Relaxed structures from a DFT study of the aqueous cleavage of the Si-O bond of SiF3-OSiH3 (a cluster model of SiO2) by F⁻; 3 further explicit waters

They can include metastable forms and fragments. Learned potentials proposed many of the starting structures.

The reactants' complex (4 F, 9 H, 4 O and 2 Si atoms, charge -1, singlet), relaxed in B3LYP-D4 in a continuum of water:
19
pbc="F F F"
F -1.602 1.888 2.174
Si -1.505 0.723 1.088
F -2.911 -0.009 1.191
F -1.432 1.489 -0.296
O -0.266 -0.184 1.465
Si 0.586 -1.603 1.296
F 1.924 1.325 -1.346
O -1.484 -1.182 -1.016
O 1.511 2.484 0.895
O 0.494 -0.287 -2.643
H 1.356 -1.582 0.038
H 1.507 -1.65 2.453
H -0.342 -2.752 1.342
H -0.771 -0.898 -1.646
H -1.506 -2.148 -1.073
H 1.57 1.797 1.574
H 1.669 2.002 0.026
H 1.065 0.378 -2.127
H 0.137 0.208 -3.394

The products' complex (4 F, 9 H, 4 O and 2 Si atoms, charge -1, singlet), relaxed in B3LYP-D4 in a continuum of water:
19
pbc="F F F"
F 1.246 1.488 2.583
Si 1.909 0.878 1.145
F 1.722 2.356 0.456
F 2.607 0.316 -0.292
O -0.214 -1.049 -1.299
Si 0.373 -0.337 -2.672
F 3.322 0.601 1.927
O -2.724 -0.921 -0.127
O -1.607 -0.382 2.339
O 0.746 -0.297 1.025
H -0.589 -0.669 -3.75
H 0.459 1.138 -2.523
H 1.711 -0.864 -3.036
H -0.033 -0.257 1.639
H -3.227 -0.184 -0.505
H -1.89 -0.956 -0.653
H 0.217 -0.802 -0.428
H -2.103 -0.529 1.495
H -1.924 0.47 2.675

An intermediate (4 F, 9 H, 4 O and 2 Si atoms, charge -1, singlet), relaxed in B3LYP-D4 in a continuum of water:
19
pbc="F F F"
F -0.3 -2.32 -1.12
Si 0.906 -1.326 -0.442
F 1.621 -2.71 0.237
F 2.039 -0.358 0.359
O 0.034 0.095 -0.93
Si -1.353 0.226 -1.794
F 1.851 -1.413 -1.831
O 0.627 2.432 0.304
O -0.438 1.013 2.369
O -0.166 -1.301 1.179
H -2.517 -0.385 -1.103
H -1.626 1.678 -1.951
H -1.238 -0.37 -3.15
H -0.07 1.648 1.701
H 1.579 2.567 0.418
H -0.285 -0.405 1.638
H -1.369 1.263 2.477
H 0.163 -1.921 1.849
H 0.542 1.588 -0.21

An intermediate (4 F, 9 H, 4 O and 2 Si atoms, charge -1, singlet), relaxed in B3LYP-D4 in a continuum of water:
19
pbc="F F F"
F 0.578 -1.991 -2.667
Si -0.131 -1.588 -1.252
F -1.747 -1.773 -1.092
F -0.396 -0.024 -1.859
O 0.776 -0.973 -0.005
Si 1.554 -1.707 1.269
F 0.089 -3.178 -0.704
O 1.093 1.83 0.116
O -1.317 2.812 0.982
O -2.602 1.595 -1.193
H 0.593 -2.431 2.131
H 2.605 -2.632 0.785
H 2.181 -0.61 2.041
H 0.977 0.861 0.007
H 1.82 1.924 0.75
H -0.42 2.464 0.746
H -1.539 2.379 1.821
H -1.887 0.994 -1.473
H -2.226 2.048 -0.405

An intermediate (4 F, 9 H, 4 O and 2 Si atoms, charge -1, singlet), relaxed in B3LYP-D4 in a continuum of water:
19
pbc="F F F"
F 2.737 0.569 -0.399
Si 1.601 -0.467 0.32
F 1.714 0.449 1.756
F 2.82 -1.538 0.776
O 0.271 0.878 -0.21
Si -0.078 2.287 0.639
F 1.32 -1.202 -1.167
O -1.535 0.112 -1.858
O -1.781 -2.166 -0.462
O 0.32 -1.43 1
H -0.681 1.983 1.954
H -1.061 3.014 -0.198
H 1.152 3.089 0.79
H -1.195 -0.084 -2.745
H -0.41 0.575 -0.916
H -2.561 -2.19 0.113
H -1.731 -0.773 -1.442
H 0.117 -1.191 1.914
H -1.017 -1.916 0.134

An intermediate (4 F, 9 H, 4 O and 2 Si atoms, charge -1, singlet), relaxed in B3LYP-D4 in a continuum of water:
19
pbc="F F F"
F 0.676 0.604 1.347
Si 0.212 1.886 0.278
F -0.162 3.196 -0.738
F 0.579 2.941 1.48
O -1.34 1.318 0.198
Si -2.19 0.081 0.877
F -0.608 -1.77 -2.697
O 1.432 -1.289 -1.47
O 1.298 -2.054 1.16
O 1.4 1.355 -0.779
H -3.584 0.193 0.386
H -1.642 -1.237 0.476
H -2.19 0.179 2.358
H 1.396 -1.714 -0.577
H 1.458 -0.321 -1.263
H 0.235 -1.567 -2.173
H 1.481 1.903 -1.574
H 1.042 -1.127 1.349
H 0.507 -2.575 1.364

A reactant or product on its own (3 F, 3 H, 1 O and 2 Si atoms, singlet), relaxed in B3LYP-D4 in a continuum of water:
9
pbc="F F F"
F -0.84 -1.371 2.127
Si -1.008 -0.107 1.184
F -0.867 1.173 2.108
F -2.503 -0.129 0.655
O 0.038 -0.112 0.014
Si 1.081 0.096 -1.262
H 1.416 1.532 -1.351
H 0.395 -0.367 -2.486
H 2.287 -0.714 -0.989
